Relaxed surfaces of Pb2Pd2O7 (Fd-3m)

Miller indices refer to the conventional cell with roughly a = 10.3 Å. A slab's termination, or an adsorbate's site, needn't be the most stable one. Unless it was free, the lattice is the bulk crystal's, which may come from another functional.

A (111) slab (28 O, 8 Pb and 8 Pd atoms), relaxed in r2SCAN with the first 18 atoms held:
44
Lattice="7.2955 0 0 -3.6477 6.3181 0 0 0 24.8443" pbc="T T F"
O 3.968 0.185 10.711
O 6.975 0.185 10.711
O 5.472 2.79 10.711
Pd 0 2.106 11.194
Pd 3.648 2.106 11.194
Pb -1.824 5.265 11.194
Pd 1.824 5.265 11.194
O 1.824 1.423 11.678
O 0.32 4.027 11.678
O 3.328 4.027 11.678
O -0.32 1.921 13.167
O 3.968 1.921 13.167
O 1.824 5.635 13.167
O -1.824 5.265 13.428
Pb 1.824 1.053 14.173
Pd 5.472 1.053 14.173
Pb 0 4.212 14.173
Pb 3.648 4.212 14.173
O 1.824 1.319 7.398
O 0.23 4.079 7.398
O 3.417 4.079 7.398
O 5.472 1.053 7.523
Pb 0 0 8.159
Pb 3.648 0 8.159
Pb -1.824 3.159 8.159
Pd 1.824 3.159 8.311
O -1.824 5.265 8.999
O 0.279 2.267 9.258
O 3.369 2.267 9.258
O 1.824 4.943 9.258
O 1.824 3.159 14.941
O 3.956 0.178 15.058
O 6.987 0.178 15.058
O 5.472 2.803 15.058
O 1.824 0.702 16.577
O -0.304 4.388 16.577
O 3.952 4.388 16.577
Pd 3.71 0.036 17.014
Pd 7.233 0.036 17.014
Pd 5.472 3.087 17.014
Pb 1.824 3.159 17.483
O -0.376 1.889 17.59
O 4.024 1.889 17.59
O 1.824 5.699 17.59

A (110) slab (42 O, 12 Pb and 12 Pd atoms), relaxed in r2SCAN:
66
Lattice="7.2955 0 0 0 10.3173 0 0 0 26.0032" pbc="T T F"
Pb 1.824 2.464 7.445
O 3.953 4.075 7.652
O 6.99 4.075 7.652
O 4.036 1.412 7.983
O 6.907 1.412 7.983
Pd 5.472 2.752 7.955
O 1.824 0.864 9.339
O 5.472 9.508 9.298
Pd 3.699 0.053 9.381
Pd 7.244 0.053 9.381
O 5.472 6.375 9.433
O 1.824 6.616 9.363
O 1.824 3.774 9.458
Pb 0.018 5.149 9.475
Pb 3.629 5.149 9.475
O 5.472 3.586 9.659
O 0.299 8.914 10.767
O 3.348 8.914 10.767
O 3.951 1.355 10.96
O 6.992 1.355 10.96
Pb 5.472 7.866 10.96
Pb 1.824 2.475 11.136
Pd 1.824 7.608 11.135
Pd 5.472 2.598 11.322
O 3.878 3.866 11.543
O 7.066 3.866 11.543
O 0.273 6.408 11.475
O 3.374 6.408 11.475
O 1.824 1.413 13.002
O 5.472 1.62 13.002
O 1.824 4.315 13.002
Pd 0.012 5.148 13.002
Pd 3.636 5.148 13.002
O 5.472 5.959 13.002
O 1.824 8.482 13.002
O 5.472 8.781 13.002
Pb 0.018 10.21 13.002
Pb 3.63 10.21 13.002
O 3.878 3.866 14.46
O 7.066 3.866 14.46
O 0.273 6.408 14.528
O 3.374 6.408 14.528
Pd 5.472 2.598 14.681
Pb 1.824 2.475 14.867
Pd 1.824 7.608 14.868
O 3.951 1.355 15.043
O 6.992 1.355 15.043
Pb 5.472 7.866 15.043
O 0.299 8.914 15.236
O 3.348 8.914 15.236
O 5.472 3.586 16.344
O 1.824 3.774 16.545
Pb 0.018 5.149 16.529
Pb 3.629 5.149 16.529
Pd 3.699 0.053 16.622
Pd 7.244 0.053 16.622
O 5.472 6.375 16.57
O 1.824 6.616 16.64
O 1.824 0.864 16.664
O 5.472 9.508 16.705
O 4.036 1.412 18.02
O 6.907 1.412 18.02
Pd 5.472 2.752 18.048
O 3.953 4.075 18.352
O 6.99 4.075 18.352
Pb 1.824 2.464 18.559

A (331) slab (70 O, 20 Pb and 20 Pd atoms), relaxed in r2SCAN with the first 42 atoms held:
110
Lattice="7.2955 0 0 3.6477 15.9001 0 0 0 26.0783" pbc="T T F"
O 5.472 5.836 10.968
Pd 3.648 5.021 11.16
Pd 7.295 5.021 11.16
Pd 5.472 12.971 11.16
Pb 9.119 12.971 11.16
O 1.824 4.206 11.352
O 3.968 11.789 11.767
O 6.975 11.789 11.767
O 5.472 1.696 11.944
O 1.824 1.255 12.048
Pb 0 0 12.344
Pb 3.648 0 12.344
O 3.328 6.621 12.328
O 7.615 6.621 12.328
Pd 1.824 7.95 12.344
Pb 5.472 7.95 12.344
O 3.328 9.279 12.359
O 7.615 9.279 12.359
O 9.119 14.645 12.639
O 5.472 14.204 12.743
O 3.968 4.111 12.92
O 6.975 4.111 12.92
O 9.119 11.694 13.335
Pb 1.824 2.929 13.527
Pd 5.472 2.929 13.527
Pd 3.648 10.879 13.527
Pd 7.295 10.879 13.527
O 5.472 10.064 13.719
O 3.968 1.747 14.134
O 6.975 1.747 14.134
O 1.824 7.554 14.311
O 5.472 7.113 14.415
Pb 3.648 5.858 14.711
Pb 7.295 5.858 14.711
O 3.968 12.479 14.695
O 6.975 12.479 14.695
Pd 5.472 13.808 14.711
Pb 9.119 13.808 14.711
O 3.968 15.137 14.726
O 6.975 15.137 14.726
O 1.824 4.603 15.006
O 5.472 4.162 15.11
Pb 9.119 12.398 7.334
O 5.472 5.548 7.388
O 1.824 5.72 7.389
O 4.004 10.942 7.711
O 6.939 10.942 7.711
O 4.019 13.56 7.662
O 6.924 13.56 7.662
Pb 3.644 4.246 7.754
Pb 7.299 4.246 7.754
Pd 5.472 12.256 7.859
O 1.824 2.96 7.973
O 5.472 2.711 8.058
O 3.373 8.166 8.279
O 7.571 8.166 8.279
O 5.472 15.881 8.592
Pb 5.472 7.117 8.788
Pd 3.682 15.072 8.835
Pd 7.261 15.072 8.835
Pd 1.824 7.04 8.876
O 9.119 14.27 8.905
O 3.382 5.907 9.444
O 7.561 5.907 9.444
Pb 3.606 9.978 9.593
Pb 7.337 9.978 9.593
O 9.119 11.308 9.597
O 5.472 11.694 9.693
Pb 1.824 1.908 9.81
O 3.952 0.836 9.941
O 6.992 0.836 9.941
Pd 5.472 2.179 9.966
O 3.924 3.434 10.016
O 7.019 3.434 10.016
O 5.472 8.846 10.207
O 9.119 8.395 10.384
O 3.952 14.135 10.615
O 6.991 14.135 10.615
O 3.379 10.049 15.298
O 7.564 10.049 15.298
O 1.824 1.622 15.717
Pd 3.641 0.791 15.917
Pd 7.302 0.791 15.917
Pd 9.119 8.925 15.854
O 9.119 15.855 16.098
Pb 5.472 8.674 16.181
O 3.318 7.768 16.492
O 7.626 7.768 16.492
O 5.472 13.192 16.515
O 9.119 13.014 16.717
Pd 5.472 3.626 16.962
Pb 3.622 11.67 17.02
Pb 7.321 11.67 17.02
O 4.008 2.314 17.102
O 6.935 2.314 17.102
O 3.949 4.919 17.059
O 6.994 4.919 17.059
Pb 1.824 3.501 17.338
O 5.472 10.517 17.341
O 9.119 10.262 17.403
O 4.025 15.662 17.59
O 6.918 15.662 17.59
Pd 5.472 14.377 17.953
Pd 3.613 6.58 18.127
Pd 7.33 6.58 18.127
O 5.472 7.289 18.081
Pb 9.119 14.791 18.345
O 3.961 13.16 18.549
O 6.982 13.16 18.549
O 1.824 6.054 18.636
